Relaxed structures: SiBiTe3

One point defect at a time was put into a sheet of SiBiTe3: Si vacancy; Te vacancy; Si-on-Bi antisite. The perfect cell has 30 atoms. Its lattice was held, and the atoms relaxed.

A sheet of SiBiTe3, relaxed in HISS (our DFT code):
30
Lattice="10.9306 6.3108 0 -10.9306 6.3108 0 0 0 17.0465" pbc="T T F"
Te 1.181 2.046 6.561
Te -2.462 4.265 6.561
Te 4.825 4.265 6.561
Te -6.006 6.311 6.561
Te 1.281 6.311 6.561
Te 8.568 6.311 6.561
Te -2.462 8.357 6.561
Te 4.825 8.357 6.561
Te 1.181 10.575 6.561
Si 0 0 7.374
Si -3.644 6.311 7.374
Si 3.644 6.311 7.374
Bi -3.644 2.104 8.523
Bi 3.644 2.104 8.523
Bi -7.287 4.207 8.523
Bi 0 4.207 8.523
Bi 7.287 4.207 8.523
Bi 0 8.414 8.523
Si 0 0 9.673
Si -3.644 6.311 9.673
Si 3.644 6.311 9.673
Te -1.181 2.046 10.486
Te -4.825 4.265 10.486
Te 2.462 4.265 10.486
Te -8.568 6.311 10.486
Te -1.281 6.311 10.486
Te 6.006 6.311 10.486
Te -4.825 8.357 10.486
Te 2.462 8.357 10.486
Te -1.181 10.575 10.486

A sheet of SiBiTe3, relaxed in HSE06 (VASP):
30
Lattice="10.947 6.3203 0 -10.947 6.3203 0 0 0 17.0465" pbc="T T F"
Te 1.186 2.054 6.546
Te -2.463 4.266 6.546
Te 4.835 4.266 6.546
Te -6.021 6.32 6.546
Te 1.277 6.32 6.546
Te 8.576 6.32 6.546
Te -2.463 8.374 6.546
Te 4.835 8.374 6.546
Te 1.186 10.587 6.546
Si 0 0 7.371
Si -3.649 6.32 7.371
Si 3.649 6.32 7.371
Bi -3.649 2.107 8.523
Bi 3.649 2.107 8.523
Bi -7.298 4.214 8.523
Bi 0 4.214 8.523
Bi 7.298 4.214 8.523
Bi 0 8.427 8.523
Si 0 0 9.676
Si -3.649 6.32 9.676
Si 3.649 6.32 9.676
Te -1.186 2.054 10.5
Te -4.835 4.266 10.5
Te 2.463 4.266 10.5
Te -8.576 6.32 10.5
Te -1.277 6.32 10.5
Te 6.021 6.32 10.5
Te -4.835 8.374 10.5
Te 2.463 8.374 10.5
Te -1.186 10.587 10.5

A neutral Si vacancy in a sheet of SiBiTe3, 30-atom cell, spin-polarized, relaxed in r2SCAN (our DFT code):
29
Lattice="10.999 6.3503 0 -10.999 6.3503 0 0 0 17.0465" pbc="T T F"
Te -2.475 4.287 6.493
Te 4.855 4.291 6.49
Te -6.049 6.35 6.493
Te 1.289 6.35 6.49
Te -2.475 8.414 6.493
Te 4.855 8.409 6.49
Te 1.067 1.849 6.779
Te 8.865 6.35 6.779
Te 1.067 10.852 6.779
Si -3.666 6.35 7.33
Si 3.666 6.35 7.311
Si 0 0 8.483
Bi -3.626 2.094 8.483
Bi 3.626 2.094 8.483
Bi 0 4.187 8.483
Bi -7.373 4.257 8.483
Bi 7.373 4.257 8.483
Bi 0 8.513 8.483
Si 3.666 6.35 9.636
Si -3.666 6.35 9.655
Te -1.067 1.849 10.187
Te -8.864 6.35 10.187
Te -1.067 10.852 10.187
Te -4.855 4.291 10.476
Te 2.475 4.287 10.473
Te -1.289 6.35 10.476
Te 6.049 6.35 10.473
Te -4.855 8.409 10.476
Te 2.475 8.414 10.473

A neutral Si vacancy in a sheet of SiBiTe3, 30-atom cell, spin-polarized, relaxed in PBEsol (our DFT code):
29
Lattice="10.8517 6.2653 0 -10.8517 6.2653 0 0 0 17.0465" pbc="T T F"
Te -2.427 4.204 6.487
Te 4.805 4.208 6.504
Te -5.997 6.265 6.487
Te 1.242 6.265 6.504
Te -2.427 8.326 6.487
Te 4.805 8.323 6.504
Te 1.044 1.808 6.767
Te 8.764 6.265 6.767
Te 1.044 10.723 6.767
Si -3.617 6.265 7.317
Si 3.617 6.265 7.33
Si 0 0 8.483
Bi -3.574 2.063 8.483
Bi 3.574 2.063 8.483
Bi 0 4.127 8.483
Bi -7.278 4.202 8.483
Bi 7.278 4.202 8.483
Bi 0 8.404 8.483
Si -3.617 6.265 9.636
Si 3.617 6.265 9.649
Te -1.044 1.808 10.199
Te -8.765 6.265 10.199
Te -1.044 10.723 10.199
Te -4.805 4.208 10.462
Te 2.427 4.204 10.479
Te -1.242 6.265 10.462
Te 5.997 6.265 10.479
Te -4.805 8.323 10.462
Te 2.427 8.326 10.479

A neutral Te vacancy in a sheet of SiBiTe3, 30-atom cell, relaxed in r2SCAN (our DFT code):
29
Lattice="10.999 6.3503 0 -10.999 6.3503 0 0 0 17.0465" pbc="T T F"
Te 1.22 2.017 6.476
Te 4.883 4.243 6.492
Te -2.474 4.285 6.471
Te -6.042 6.31 6.543
Te 8.642 6.303 6.476
Te -2.443 8.387 6.543
Te 1.305 6.283 6.597
Te 4.906 8.362 6.597
Te 1.188 10.644 6.63
Si -3.656 6.332 7.363
Si 3.72 6.257 7.405
Si -0.015 0.026 7.468
Bi 0.059 4.249 8.405
Bi 7.29 8.424 8.405
Bi -7.328 8.431 8.498
Bi -3.638 10.562 8.498
Bi -7.393 4.304 8.629
Bi -0.031 8.555 8.629
Si -0.218 0.377 9.749
Si -3.645 6.314 9.675
Si 3.676 6.334 9.716
Te -8.737 6.409 10.437
Te -1.182 10.771 10.437
Te -4.816 4.239 10.493
Te 2.466 4.263 10.484
Te -1.264 6.291 10.493
Te 6.074 6.347 10.484
Te -4.838 8.38 10.486
Te 2.488 8.392 10.563

A neutral Te vacancy in a sheet of SiBiTe3, 30-atom cell, relaxed in PBEsol (our DFT code):
29
Lattice="10.8517 6.2653 0 -10.8517 6.2653 0 0 0 17.0465" pbc="T T F"
Te 1.222 2.025 6.437
Te 8.487 6.219 6.437
Te -2.414 4.182 6.493
Te 4.812 4.196 6.463
Te -5.977 6.207 6.542
Te -2.387 8.28 6.542
Te 1.194 10.462 6.605
Te 1.235 6.197 6.673
Te 4.867 8.294 6.673
Si -0.012 0.02 7.392
Si -3.597 6.23 7.371
Si 3.662 6.188 7.432
Bi 0.034 4.108 8.472
Bi -7.228 8.328 8.473
Bi 7.277 8.29 8.472
Bi -3.598 10.424 8.473
Bi -7.285 4.238 8.63
Bi -0.028 8.429 8.63
Si -0.258 0.448 9.644
Si -3.593 6.223 9.679
Si 3.629 6.245 9.739
Te -8.666 6.385 10.408
Te -1.196 10.697 10.408
Te -4.758 4.15 10.5
Te 2.44 4.164 10.502
Te -1.215 6.195 10.5
Te 6.026 6.234 10.502
Te -4.787 8.291 10.471
Te 2.441 8.302 10.578

A neutral Te vacancy in a sheet of SiBiTe3, 30-atom cell, relaxed in HISS (our DFT code):
29
Lattice="10.9306 6.3108 0 -10.9306 6.3108 0 0 0 17.0465" pbc="T T F"
Te 1.211 2.001 6.509
Te 4.858 4.207 6.52
Te -2.464 4.267 6.492
Te 8.592 6.263 6.509
Te 1.306 6.223 6.603
Te -6.006 6.278 6.569
Te -2.433 8.341 6.569
Te 4.888 8.291 6.603
Te 1.173 10.589 6.66
Si 3.701 6.211 7.406
Si -3.635 6.295 7.369
Si -0.015 0.027 7.488
Bi 0.072 4.236 8.395
Bi 7.226 8.367 8.395
Bi -7.278 8.375 8.499
Bi -3.614 10.491 8.499
Bi -7.355 4.288 8.633
Bi -0.036 8.514 8.633
Si -3.624 6.277 9.667
Si 3.651 6.298 9.703
Si -0.213 0.368 9.76
Te -8.672 6.35 10.409
Te -1.163 10.686 10.409
Te -4.793 4.222 10.466
Te 2.446 4.246 10.457
Te -1.26 6.262 10.466
Te 6.031 6.315 10.457
Te -4.809 8.33 10.461
Te 2.472 8.339 10.538

A neutral Te vacancy in a sheet of SiBiTe3, 30-atom cell, relaxed in HSE06 (VASP):
29
Lattice="10.947 6.3203 0 -10.947 6.3203 0 0 0 17.0465" pbc="T T F"
Te 1.216 2.009 6.492
Te 4.865 4.214 6.5
Te -2.461 4.263 6.483
Te 8.599 6.272 6.492
Te 1.298 6.244 6.605
Te -6.018 6.283 6.553
Te 4.891 8.318 6.605
Te -2.432 8.353 6.553
Te 1.18 10.597 6.64
Si 3.706 6.221 7.407
Si -3.638 6.302 7.366
Si -0.014 0.025 7.48
Bi 0.066 4.233 8.406
Bi 7.248 8.38 8.406
Bi -7.292 8.389 8.498
Bi -3.62 10.509 8.498
Bi -7.361 4.288 8.624
Bi -0.033 8.519 8.624
Si -3.628 6.285 9.671
Si 3.658 6.305 9.71
Si -0.221 0.383 9.754
Te -8.694 6.372 10.42
Te -1.172 10.715 10.42
Te -4.801 4.22 10.481
Te 2.451 4.243 10.474
Te -1.254 6.267 10.481
Te 6.047 6.319 10.474
Te -4.818 8.344 10.475
Te 2.474 8.356 10.55

A neutral Si-on-Bi antisite in a sheet of SiBiTe3, 30-atom cell, spin-polarized, relaxed in HISS (our DFT code):
30
Lattice="10.9306 6.3108 0 -10.9306 6.3108 0 0 0 17.0465" pbc="T T F"
Te 4.8 4.261 6.547
Te 8.577 6.334 6.547
Te -2.447 8.337 6.547
Te -5.948 6.237 6.559
Te 4.732 8.344 6.559
Te 1.216 10.662 6.559
Te 1.088 2.245 6.727
Te -2.244 4.246 6.727
Te 1.155 6.131 6.727
Si -0.001 0.066 7.378
Si -3.586 6.279 7.378
Si 3.587 6.277 7.378
Bi -3.608 2.124 8.523
Bi 3.608 2.124 8.523
Bi -7.287 4.207 8.525
Si 0 4.207 8.523
Bi 7.287 4.207 8.521
Bi 0 8.374 8.523
Si 0.001 0.066 9.669
Si -3.587 6.277 9.669
Si 3.586 6.279 9.669
Te -1.088 2.245 10.32
Te 2.244 4.246 10.32
Te -1.155 6.131 10.32
Te -4.8 4.261 10.499
Te 5.948 6.237 10.488
Te -8.577 6.334 10.499
Te -4.732 8.344 10.488
Te 2.447 8.337 10.499
Te -1.216 10.662 10.488

A neutral Si-on-Bi antisite in a sheet of SiBiTe3, 30-atom cell, spin-polarized, relaxed in HSE06 (VASP):
30
Lattice="10.947 6.3203 0 -10.947 6.3203 0 0 0 17.0465" pbc="T T F"
Te 4.813 4.263 6.532
Te -5.966 6.25 6.548
Te 8.584 6.341 6.532
Te -2.449 8.357 6.532
Te 4.747 8.362 6.548
Te 1.219 10.669 6.548
Te 1.087 2.253 6.714
Te -2.242 4.253 6.714
Te 1.155 6.135 6.714
Si -0.001 0.065 7.374
Si -3.592 6.289 7.374
Si 3.593 6.287 7.374
Bi -3.619 2.124 8.523
Bi 3.619 2.124 8.523
Bi -7.298 4.214 8.536
Si 0 4.214 8.523
Bi 7.298 4.214 8.511
Bi 0 8.393 8.523
Si 0.001 0.065 9.672
Si -3.593 6.287 9.672
Si 3.592 6.289 9.672
Te -1.087 2.253 10.333
Te 2.242 4.253 10.333
Te -1.155 6.135 10.333
Te -4.813 4.263 10.514
Te -8.584 6.341 10.514
Te 5.966 6.25 10.498
Te -4.747 8.362 10.498
Te 2.449 8.357 10.514
Te -1.219 10.669 10.498
